Relaxed structures: Imma Ca3GeO(110) on P63/mmc BN(0001)

2 cells of Ca3GeO(110) on 14 of BN(0001), with [001] along [5-4-10]; the film is strained by −0.3% and −0.8% in the plane and +0.4% along its normal. The learned potential PET-MAD placed the film on the substrate, for up to three pairs of terminations. DFT then relaxed up to 6 Å on each side of the interface, with the rest of the substrate held and the rest of the film rigid, and the same atoms of each slab alone.

The interface (84 B, 54 Ca, 18 Ge, 84 N and 18 O atoms), relaxed in r2SCAN+rVV10:
258
Lattice="-1.2511 6.5011 0 -11.2603 -2.1671 0 0 0 57.6" pbc="T T F"
N -9.993 -1.444 6.958
B -11.244 -0.722 6.958
B -8.741 -0.722 6.958
B -6.239 -0.722 6.958
N -11.244 0.723 6.958
N -8.742 0.723 6.958
N -6.239 0.723 6.958
N -3.737 0.723 6.958
N -1.235 0.723 6.958
B -9.992 1.445 6.958
B -7.49 1.445 6.958
B -4.988 1.445 6.958
B -2.486 1.445 6.958
N -9.993 2.89 6.958
N -7.49 2.89 6.958
N -4.988 2.89 6.958
N -2.486 2.89 6.958
B -11.244 3.612 6.958
B -8.741 3.612 6.958
B -6.239 3.612 6.958
B -3.737 3.612 6.958
B -1.234 3.612 6.958
N -8.742 5.057 6.958
N -6.239 5.057 6.958
N -3.737 5.057 6.958
N -1.235 5.057 6.958
B -4.988 5.779 6.958
B -2.486 5.779 6.958
B -10.019 -1.454 10.281
N -11.27 -0.732 10.281
N -8.768 -0.731 10.281
N -6.266 -0.732 10.281
B -11.27 0.713 10.281
B -8.768 0.713 10.281
B -6.265 0.713 10.281
B -3.763 0.713 10.281
B -1.261 0.713 10.281
N -10.019 1.436 10.281
N -7.517 1.436 10.281
N -5.014 1.436 10.281
N -2.512 1.436 10.281
B -10.019 2.88 10.281
B -7.516 2.88 10.281
B -5.014 2.88 10.281
B -2.512 2.88 10.281
N -11.27 3.603 10.281
N -8.768 3.603 10.281
N -6.266 3.603 10.281
N -3.763 3.603 10.281
N -1.261 3.603 10.281
B -8.768 5.047 10.281
B -6.265 5.047 10.281
B -3.763 5.047 10.281
B -1.261 5.047 10.281
N -5.014 5.77 10.281
N -2.512 5.77 10.281
N -10.009 -1.445 13.65
N -7.507 -1.445 13.65
B -11.26 -0.722 13.65
B -8.758 -0.722 13.65
B -6.256 -0.722 13.65
B -3.753 -0.722 13.65
N -11.26 0.722 13.65
N -8.758 0.722 13.65
N -6.256 0.722 13.65
N -3.753 0.722 13.65
N -1.251 0.722 13.65
B -10.009 1.445 13.65
B -7.507 1.445 13.65
B -5.005 1.445 13.65
B -2.502 1.445 13.65
N -10.009 2.889 13.65
N -7.507 2.889 13.65
N -5.005 2.889 13.65
N -2.502 2.889 13.65
B -11.26 3.612 13.65
B -8.758 3.612 13.65
B -6.256 3.612 13.65
B -3.753 3.612 13.65
B -1.251 3.612 13.65
N -6.256 5.056 13.65
N -3.753 5.056 13.65
N -1.251 5.056 13.65
B -2.502 5.779 13.65
B -10.009 -1.445 16.885
B -7.507 -1.445 16.885
N -11.26 -0.722 16.885
N -8.758 -0.722 16.885
N -6.256 -0.722 16.885
N -3.753 -0.722 16.885
B -11.26 0.722 16.885
B -8.758 0.722 16.885
B -6.256 0.722 16.885
B -3.753 0.722 16.885
B -1.251 0.722 16.885
N -10.009 1.445 16.885
N -7.507 1.445 16.885
N -5.005 1.445 16.885
N -2.502 1.445 16.885
B -10.009 2.889 16.885
B -7.507 2.889 16.885
B -5.005 2.889 16.885
B -2.502 2.889 16.885
N -11.26 3.612 16.885
N -8.758 3.612 16.885
N -6.256 3.612 16.885
N -3.753 3.612 16.885
N -1.251 3.612 16.885
B -6.256 5.056 16.885
B -3.753 5.056 16.885
B -1.251 5.056 16.885
N -2.502 5.779 16.885
B -11.251 -0.723 20.148
N -11.251 0.721 20.145
N -1.241 0.719 20.14
B -2.491 1.442 20.147
N -2.493 2.885 20.137
B -1.242 3.61 20.146
N -1.241 5.055 20.134
B -2.492 5.775 20.142
N -10 -1.446 20.164
B -8.751 -0.724 20.188
B -6.247 -0.725 20.202
N -8.748 0.721 20.195
N -6.247 0.72 20.203
N -3.744 0.721 20.168
B -10.001 1.442 20.172
B -7.498 1.444 20.203
B -4.996 1.442 20.184
N -10 2.887 20.179
N -7.499 2.889 20.206
N -4.995 2.887 20.181
B -11.252 3.61 20.159
B -8.751 3.611 20.198
B -6.246 3.609 20.194
B -3.742 3.609 20.155
N -8.75 5.056 20.203
N -6.246 5.054 20.196
N -3.745 5.054 20.153
B -4.995 5.778 20.171
N -1.249 3.614 23.241
B -1.254 0.719 23.347
B -1.248 5.046 23.347
N -2.504 5.78 23.306
N -11.266 -0.727 23.445
N -2.501 1.441 23.422
N -11.259 3.611 23.402
B -3.748 5.059 23.38
B -10.012 -1.451 23.459
N -8.761 -0.723 23.539
N -6.259 -0.721 23.532
B -11.283 0.727 23.47
B -8.761 0.72 23.535
B -6.256 0.723 23.537
B -3.751 0.729 23.471
N -5.005 1.445 23.502
B -10.016 2.893 23.504
B -5.004 2.887 23.484
B -2.484 2.898 23.452
N -3.759 3.615 23.455
B -8.761 5.055 23.547
B -6.262 5.06 23.523
N -5.003 5.779 23.5
N -10.014 1.443 23.561
N -7.51 1.446 23.559
B -7.513 2.89 23.565
N -8.76 3.612 23.551
N -6.255 3.613 23.559
Ca -4.383 4.291 26.332
Ca -1.107 0.831 26.555
Ge -1.554 3.742 26.565
Ca -9.967 1.069 26.669
O -10.409 -1.001 27.714
O -5.232 3.1 27.856
Ca -5.944 1.22 28.685
Ca -12.189 3.348 28.775
Ca -8.498 -1.121 29.022
Ge -2.837 0.03 29.01
Ge -8.99 2.365 29.138
Ca -3.325 3.124 29.05
Ca -6.394 4.371 29.225
Ca -11.48 0.137 29.336
O -6.558 -0.531 30.283
O -1.526 3.824 30.471
Ca -7.856 0.956 31.594
Ca -2.907 5.299 31.579
Ca -4.694 0.082 31.671
Ge -10.278 -1.235 31.777
Ca -10.96 2.268 31.768
Ge -5.279 3.082 31.814
Ca -8.298 4.245 31.869
Ca -2.08 2.128 31.968
O -2.781 0.209 33.102
O -9.037 2.376 33.102
Ca -9.817 0.536 34.338
Ca -4.812 4.87 34.338
Ge -6.532 -0.526 34.459
Ca -0.853 0.302 34.462
Ca -7.109 2.469 34.462
Ge -1.528 3.808 34.459
Ca -3.875 1.68 34.58
Ca -10.131 3.847 34.58
O -10.287 -1.235 35.824
O -5.282 3.099 35.824
Ca -11.694 0.184 37.062
Ca -6.69 4.517 37.062
Ca -8.46 -0.603 37.18
Ge -2.784 0.223 37.181
Ge -9.039 2.39 37.181
Ca -3.455 3.731 37.18
Ca -5.753 1.327 37.302
Ca -12.009 3.494 37.302
O -6.536 -0.513 38.545
O -1.532 3.821 38.545
Ca -2.311 1.98 39.781
Ca -8.567 4.147 39.781
Ge -10.287 -1.248 39.903
Ca -4.608 -0.421 39.906
Ca -10.863 1.746 39.906
Ge -5.282 3.086 39.903
Ca -7.63 0.958 40.023
Ca -2.625 5.292 40.023
O -2.782 0.209 41.267
O -9.037 2.377 41.267
Ca -4.189 1.628 42.505
Ca -10.445 3.795 42.505
Ge -6.538 -0.5 42.625
Ca -0.954 0.841 42.623
Ca -7.21 3.008 42.623
Ge -1.534 3.834 42.625
Ca -9.508 0.605 42.746
Ca -4.504 4.939 42.746
O -10.291 -1.236 43.989
O -5.286 3.098 43.989
Ca -6.066 1.258 45.225
Ca -12.322 3.425 45.225
Ca -8.368 -1.165 45.315
Ge -2.8 0.239 45.267
Ge -9.054 2.373 45.292
Ca -3.376 3.199 45.4
Ca -11.443 0.221 45.494
Ca -6.393 4.576 45.506
O -6.571 -0.515 46.652
O -1.535 3.839 46.789
Ca -7.977 0.943 47.733
Ca -2.989 5.396 47.831
Ge -10.372 -1.246 47.919
Ca -4.839 0.235 48.128
Ca -10.893 2.286 48.108
Ge -5.277 3.241 48.069
Ca -8.367 4.267 48.308
Ca -2.124 2.044 48.392
O -2.878 0.173 49.23
O -8.973 2.08 49.396
Ca -9.376 -0.055 50.424
Ge -6.534 -0.545 50.64
Ca -7.061 2.412 50.594
Ca -4.955 5.388 50.701

The strained slab of Imma Ca3GeO(110) alone (54 Ca, 18 Ge and 18 O atoms), relaxed in r2SCAN+rVV10:
90
Lattice="-1.2511 6.5011 0 -11.2603 -2.1671 0 0 0 38.4" pbc="T T F"
Ca -4.419 4.383 7.037
Ge -1.584 3.839 7.097
Ca -1.094 0.879 7.159
Ca -10.002 1.142 7.344
O -10.43 -0.948 8.379
O -5.245 3.141 8.537
Ca -5.96 1.261 9.373
Ca -12.219 3.378 9.41
Ca -8.515 -1.093 9.69
Ge -2.846 0.065 9.67
Ca -3.319 3.139 9.684
Ge -9.014 2.396 9.821
Ca -6.397 4.405 9.923
Ca -11.484 0.154 10.02
O -6.577 -0.5 10.957
O -1.546 3.851 11.116
Ca -2.93 5.329 12.234
Ca -7.885 0.982 12.266
Ca -4.719 0.116 12.353
Ca -10.983 2.304 12.429
Ge -10.301 -1.205 12.455
Ge -5.294 3.109 12.488
Ca -8.322 4.272 12.539
Ca -2.106 2.16 12.633
O -2.802 0.239 13.77
O -9.057 2.407 13.77
Ca -9.837 0.566 15.006
Ca -4.832 4.9 15.006
Ge -6.552 -0.495 15.127
Ca -0.873 0.332 15.13
Ca -7.129 2.499 15.13
Ge -1.548 3.839 15.127
Ca -3.895 1.71 15.248
Ca -10.151 3.878 15.248
O -10.307 -1.205 16.491
O -5.303 3.129 16.491
Ca -11.715 0.214 17.73
Ca -6.71 4.548 17.73
Ca -8.48 -0.573 17.847
Ge -2.804 0.253 17.849
Ge -9.059 2.42 17.849
Ca -3.475 3.761 17.847
Ca -5.774 1.357 17.97
Ca -12.03 3.525 17.97
O -6.556 -0.483 19.213
O -1.552 3.851 19.213
Ca -2.332 2.011 20.449
Ca -8.587 4.178 20.449
Ge -10.307 -1.218 20.57
Ca -4.628 -0.391 20.573
Ca -10.884 1.777 20.573
Ge -5.303 3.116 20.57
Ca -7.65 0.988 20.691
Ca -2.646 5.322 20.691
O -2.802 0.24 21.935
O -9.057 2.407 21.935
Ca -4.209 1.658 23.173
Ca -10.465 3.825 23.173
Ge -6.559 -0.47 23.292
Ca -0.974 0.872 23.291
Ca -7.23 3.039 23.291
Ge -1.554 3.864 23.292
Ca -9.528 0.635 23.413
Ca -4.524 4.969 23.413
O -10.311 -1.206 24.656
O -5.307 3.128 24.656
Ge -2.82 0.269 25.935
Ca -6.086 1.288 25.892
Ca -1.082 5.622 25.892
Ca -8.388 -1.135 25.983
Ge -9.074 2.403 25.96
Ca -3.396 3.229 26.068
Ca -11.463 0.251 26.161
Ca -6.413 4.606 26.173
O -6.591 -0.484 27.319
O -1.556 3.869 27.456
Ca -7.997 0.974 28.401
Ca -3.009 5.426 28.499
Ge -10.392 -1.216 28.587
Ge -5.297 3.272 28.736
Ca -4.859 0.265 28.796
Ca -10.913 2.317 28.776
Ca -8.387 4.297 28.975
Ca -2.144 2.075 29.06
O -2.899 0.203 29.898
O -8.993 2.11 30.064
Ca -9.396 -0.025 31.092
Ge -6.554 -0.515 31.308
Ca -7.082 2.442 31.261
Ca -4.975 5.419 31.369

The interface (84 B, 54 Ca, 18 Ge, 84 N and 18 O atoms), relaxed in r2SCAN+rVV10:
258
Lattice="-1.2511 6.5011 0 -11.2603 -2.1671 0 0 0 56" pbc="T T F"
N -9.993 -1.444 6.755
B -11.244 -0.722 6.755
B -8.741 -0.722 6.755
B -6.239 -0.722 6.755
N -11.244 0.723 6.755
N -8.742 0.723 6.755
N -6.239 0.723 6.755
N -3.737 0.723 6.755
N -1.235 0.723 6.755
B -9.992 1.445 6.755
B -7.49 1.445 6.755
B -4.988 1.445 6.755
B -2.486 1.445 6.755
N -9.993 2.89 6.755
N -7.49 2.89 6.755
N -4.988 2.89 6.755
N -2.486 2.89 6.755
B -11.244 3.612 6.755
B -8.741 3.612 6.755
B -6.239 3.612 6.755
B -3.737 3.612 6.755
B -1.234 3.612 6.755
N -8.742 5.057 6.755
N -6.239 5.057 6.755
N -3.737 5.057 6.755
N -1.235 5.057 6.755
B -4.988 5.779 6.755
B -2.486 5.779 6.755
B -10.019 -1.454 10.078
N -11.27 -0.732 10.078
N -8.768 -0.731 10.078
N -6.266 -0.732 10.078
B -11.27 0.713 10.078
B -8.768 0.713 10.078
B -6.265 0.713 10.078
B -3.763 0.713 10.078
B -1.261 0.713 10.078
N -10.019 1.436 10.078
N -7.517 1.436 10.078
N -5.014 1.436 10.078
N -2.512 1.436 10.078
B -10.019 2.88 10.078
B -7.516 2.88 10.078
B -5.014 2.88 10.078
B -2.512 2.88 10.078
N -11.27 3.603 10.078
N -8.768 3.603 10.078
N -6.266 3.603 10.078
N -3.763 3.603 10.078
N -1.261 3.603 10.078
B -8.768 5.047 10.078
B -6.265 5.047 10.078
B -3.763 5.047 10.078
B -1.261 5.047 10.078
N -5.014 5.77 10.078
N -2.512 5.77 10.078
N -10.009 -1.445 13.447
N -7.507 -1.445 13.447
B -11.26 -0.722 13.447
B -8.758 -0.722 13.447
B -6.256 -0.722 13.447
B -3.753 -0.722 13.447
N -11.26 0.722 13.447
N -8.758 0.722 13.447
N -6.256 0.722 13.447
N -3.753 0.722 13.447
N -1.251 0.722 13.447
B -10.009 1.445 13.447
B -7.507 1.445 13.447
B -5.005 1.445 13.447
B -2.502 1.445 13.447
N -10.009 2.889 13.447
N -7.507 2.889 13.447
N -5.005 2.889 13.447
N -2.502 2.889 13.447
B -11.26 3.612 13.447
B -8.758 3.612 13.447
B -6.256 3.612 13.447
B -3.753 3.612 13.447
B -1.251 3.612 13.447
N -6.256 5.056 13.447
N -3.753 5.056 13.447
N -1.251 5.056 13.447
B -2.502 5.779 13.447
B -10.009 -1.445 16.683
B -7.507 -1.445 16.683
N -11.26 -0.722 16.683
N -8.758 -0.722 16.683
N -6.256 -0.722 16.683
N -3.753 -0.722 16.683
B -11.26 0.722 16.683
B -8.758 0.722 16.683
B -6.256 0.722 16.683
B -3.753 0.722 16.683
B -1.251 0.722 16.683
N -10.009 1.445 16.683
N -7.507 1.445 16.683
N -5.005 1.445 16.683
N -2.502 1.445 16.683
B -10.009 2.889 16.683
B -7.507 2.889 16.683
B -5.005 2.889 16.683
B -2.502 2.889 16.683
N -11.26 3.612 16.683
N -8.758 3.612 16.683
N -6.256 3.612 16.683
N -3.753 3.612 16.683
N -1.251 3.612 16.683
B -6.256 5.056 16.683
B -3.753 5.056 16.683
B -1.251 5.056 16.683
N -2.502 5.779 16.683
N -10.021 -1.458 19.935
B -11.271 -0.735 19.936
B -8.77 -0.734 19.948
N -11.272 0.711 19.945
N -1.261 0.709 19.945
B -10.02 1.433 19.941
N -10.021 2.877 19.942
B -11.272 3.598 19.937
B -1.265 3.599 19.941
N -1.264 5.044 19.941
B -2.517 5.766 19.944
B -6.265 -0.734 19.972
N -8.769 0.712 19.954
N -6.267 0.711 19.976
N -3.765 0.711 19.965
B -7.516 1.434 19.965
B -5.016 1.434 19.976
B -2.514 1.431 19.955
N -7.52 2.878 19.972
N -5.017 2.879 19.974
N -2.513 2.876 19.951
B -8.77 3.602 19.958
B -6.268 3.601 19.978
B -3.765 3.599 19.965
N -8.77 5.047 19.958
N -6.267 5.045 19.974
N -3.766 5.044 19.963
B -5.018 5.767 19.972
B -10.022 -1.469 23.143
N -8.781 -0.743 23.109
N -2.517 1.421 23.123
N -11.278 3.588 23.095
N -11.278 -0.744 23.216
B -11.282 0.698 23.236
B -8.778 0.688 23.198
B -3.765 0.68 23.245
B -1.277 0.704 23.172
N -5.024 1.404 23.217
B -10.022 2.88 23.183
B -5.029 2.852 23.249
B -2.535 2.86 23.189
N -8.773 3.587 23.187
N -3.775 3.586 23.186
B -8.772 5.04 23.231
B -1.264 5.04 23.167
N -2.514 5.756 23.227
B -6.271 0.676 23.278
N -10.029 1.424 23.287
N -7.535 1.414 23.279
B -7.517 2.871 23.258
N -1.271 3.592 23.263
B -3.788 5.033 23.254
N -6.303 -0.742 23.424
N -6.273 3.548 23.422
N -5 5.762 23.402
B -6.269 5.026 23.872
O -6.271 5.004 25.358
Ca -6.267 2.965 26.155
Ca -6.676 -0.526 26.381
Ca -9.418 1.541 26.381
Ca -1.511 4.397 26.41
Ca -3.368 -0.649 26.522
Ca -0.519 1.196 26.697
Ge -3.509 2.251 26.742
Ge -10.311 4.336 26.68
O -7.503 1.439 27.549
O -2.568 5.862 27.771
Ca -8.39 -0.249 29.094
Ge -11.274 0.816 29.119
Ca -5.591 1.594 29.071
Ca -8.589 3.099 29.145
Ca -3.357 4.054 29.103
Ca -11.883 3.773 29.221
Ge -6.307 5.103 29.156
Ca -2.397 0.853 29.307
O -10.049 4.422 30.535
O -3.799 2.243 30.555
Ca -10.211 -0.678 31.749
Ca -5.206 3.657 31.749
Ge -7.555 1.527 31.871
Ca -1.974 2.867 31.874
Ca -8.23 5.034 31.874
Ge -2.55 5.861 31.871
Ca -4.269 0.465 31.991
Ca -10.525 2.632 31.991
O -11.305 0.792 33.235
O -6.3 5.126 33.235
Ca -0.825 1.12 34.474
Ca -7.081 3.287 34.474
Ca -9.373 0.884 34.591
Ge -3.796 2.224 34.593
Ge -10.052 4.391 34.593
Ca -4.369 5.218 34.591
Ca -6.144 0.096 34.714
Ca -1.139 4.43 34.714
O -7.554 1.514 35.957
O -2.549 5.848 35.957
Ca -2.705 0.767 37.193
Ca -8.961 2.934 37.193
Ge -11.31 0.804 37.314
Ca -5.729 2.144 37.317
Ca -11.985 4.311 37.317
Ge -6.305 5.139 37.314
Ca -8.024 -0.258 37.435
Ca -3.019 4.077 37.435
O -3.799 2.237 38.678
O -10.055 4.404 38.678
Ca -4.58 0.397 39.917
Ca -10.835 2.564 39.917
Ge -7.551 1.501 40.036
Ca -1.868 2.328 40.034
Ca -8.124 4.495 40.034
Ge -2.546 5.835 40.036
Ca -9.899 -0.627 40.157
Ca -4.894 3.707 40.157
O -11.309 0.792 41.4
O -6.304 5.126 41.4
Ca -6.46 0.044 42.636
Ca -1.456 4.378 42.636
Ca -9.484 1.421 42.76
Ge -3.804 2.249 42.757
Ge -10.06 4.416 42.757
Ca -4.479 5.755 42.76
Ca -0.518 1.187 42.878
Ca -6.774 3.354 42.878
O -7.569 1.527 44.088
O -2.543 5.854 44.084
Ca -3.271 4.022 45.342
Ge -11.297 0.792 45.404
Ca -5.619 1.616 45.396
Ge -6.33 5.135 45.449
Ca -8.444 -0.235 45.46
Ca -8.634 3.068 45.505
Ca -2.36 0.853 45.562
Ca -11.889 3.759 45.557
O -3.782 2.247 46.837
O -10.054 4.333 46.984
Ca -5.151 3.705 47.894
Ge -7.253 1.558 48.043
Ge -2.828 5.761 48.012
Ca -8.261 5.062 48.075
Ca -4.283 0.512 48.172
Ca -10.138 2.132 48.248
Ca -1.829 2.966 48.239
Ca -10.509 -1.182 48.497
O -11.223 0.635 49.188

The strained slab of Imma Ca3GeO(110) alone (54 Ca, 18 Ge and 18 O atoms), relaxed in r2SCAN+rVV10:
90
Lattice="-1.2511 6.5011 0 -11.2603 -2.1671 0 0 0 38.4" pbc="T T F"
O -6.328 4.868 7.318
Ca -6.312 2.91 7.992
Ca -6.644 -0.653 8.259
Ca -4.661 5.715 8.269
Ca -9.457 1.385 8.431
Ca -1.487 4.338 8.355
Ge -3.506 2.181 8.526
Ge -10.361 4.249 8.473
Ca -0.587 1.116 8.602
O -7.531 1.368 9.521
O -2.58 5.777 9.684
Ca -5.612 1.523 10.943
Ca -8.35 -0.336 11.013
Ge -11.282 0.733 11.033
Ca -3.387 3.967 10.964
Ca -8.573 3.016 11.069
Ca -11.903 3.713 11.118
Ge -6.32 5.044 11.099
Ca -2.458 0.734 11.172
O -3.813 2.163 12.421
O -10.057 4.34 12.414
Ca -10.22 -0.759 13.635
Ca -5.216 3.575 13.635
Ge -7.564 1.446 13.756
Ca -1.984 2.786 13.759
Ca -8.239 4.953 13.759
Ge -2.56 5.78 13.756
Ca -4.279 0.384 13.877
Ca -10.534 2.551 13.877
O -11.314 0.711 15.12
O -6.31 5.045 15.12
Ca -0.835 1.039 16.359
Ca -7.09 3.206 16.359
Ca -9.383 0.803 16.476
Ge -3.806 2.143 16.478
Ge -10.062 4.31 16.478
Ca -4.378 5.137 16.476
Ca -6.154 0.015 16.599
Ca -1.149 4.349 16.599
O -7.564 1.433 17.842
O -2.559 5.767 17.842
Ca -2.715 0.686 19.078
Ca -8.971 2.853 19.078
Ge -11.319 0.723 19.2
Ca -5.739 2.063 19.202
Ca -11.994 4.23 19.202
Ge -6.315 5.058 19.2
Ca -8.033 -0.339 19.32
Ca -3.029 3.995 19.32
O -3.809 2.156 20.564
O -10.065 4.323 20.564
Ca -4.589 0.316 21.802
Ca -10.845 2.483 21.802
Ge -7.561 1.42 21.921
Ca -1.877 2.247 21.92
Ca -8.133 4.414 21.92
Ge -2.556 5.754 21.921
Ca -9.909 -0.708 22.042
Ca -4.904 3.626 22.042
O -11.318 0.711 23.285
O -6.314 5.045 23.285
Ca -6.47 -0.037 24.521
Ca -1.465 4.297 24.521
Ca -9.493 1.34 24.646
Ge -3.814 2.168 24.643
Ge -10.069 4.335 24.643
Ca -4.489 5.675 24.646
Ca -0.528 1.106 24.763
Ca -6.783 3.273 24.763
O -7.579 1.446 25.974
O -2.553 5.773 25.969
Ca -3.281 3.941 27.228
Ca -8.453 -0.316 27.345
Ge -11.307 0.711 27.29
Ca -5.629 1.535 27.281
Ge -6.34 5.054 27.335
Ca -2.37 0.772 27.448
Ca -8.644 2.987 27.39
Ca -11.899 3.679 27.443
O -3.792 2.166 28.723
O -10.063 4.252 28.87
Ca -5.161 3.624 29.779
Ge -7.263 1.478 29.928
Ge -2.838 5.68 29.898
Ca -8.271 4.981 29.96
Ca -4.293 0.431 30.058
Ca -10.148 2.051 30.133
Ca -1.839 2.885 30.124
Ca -10.518 -1.263 30.383
O -11.232 0.554 31.074
